Relaxed structures from a DFT study of the gas-phase oxidative addition Ru(tmm)(CO)2 + CH3OH → RuH(CH3O)(tmm)(CO)2; tmm: trimethylenemethane

They can include metastable forms and fragments. Learned potentials proposed many of the starting structures.

A free molecule (7 C, 10 H, 3 O and 1 Ru atoms, singlet), relaxed in ωB97X-D3(BJ):
21
pbc="F F F"
Ru -0.35 0.369 0.169
C 1.607 -0.522 -0.308
H 1.469 -1.597 -0.443
H 2.198 0.006 -1.062
C 1.516 0.041 1.001
C 1.382 1.479 0.921
H 1.947 2.015 0.154
H 1.21 2.039 1.845
C 0.599 -0.574 1.912
H 0.422 -0.089 2.876
H 0.456 -1.657 1.871
C -1.245 -1.801 -1.646
H -1.563 -2.859 -1.723
H -2.054 -1.187 -2.098
H -0.346 -1.682 -2.293
O -1.002 -1.493 -0.309
C -0.608 1.13 -1.595
O -0.684 1.605 -2.627
C -1.271 1.736 1.039
O -1.773 2.621 1.58
H -1.911 0.421 0.735

The reactants' complex (7 C, 10 H, 3 O and 1 Ru atoms, singlet), relaxed in ωB97X-D3(BJ):
21
pbc="F F F"
Ru -0.219 0.567 0.135
C 0.677 -0.361 1.923
H 0.541 0.177 2.865
H 0.573 -1.452 1.994
C 1.604 0.164 0.96
C 1.518 1.603 0.813
H 1.389 2.205 1.718
H 2.125 2.077 0.035
C 1.648 -0.533 -0.293
H 2.273 -0.129 -1.094
H 1.557 -1.626 -0.278
C -0.349 1.455 -1.537
O -0.339 2.032 -2.529
C -1.498 1.645 1.043
O -2.197 2.337 1.63
C -1.567 -1.712 -1.606
H -0.533 -1.987 -1.867
H -1.922 -0.946 -2.309
H -2.227 -2.592 -1.665
O -1.631 -1.128 -0.3
H -1.422 -1.797 0.361
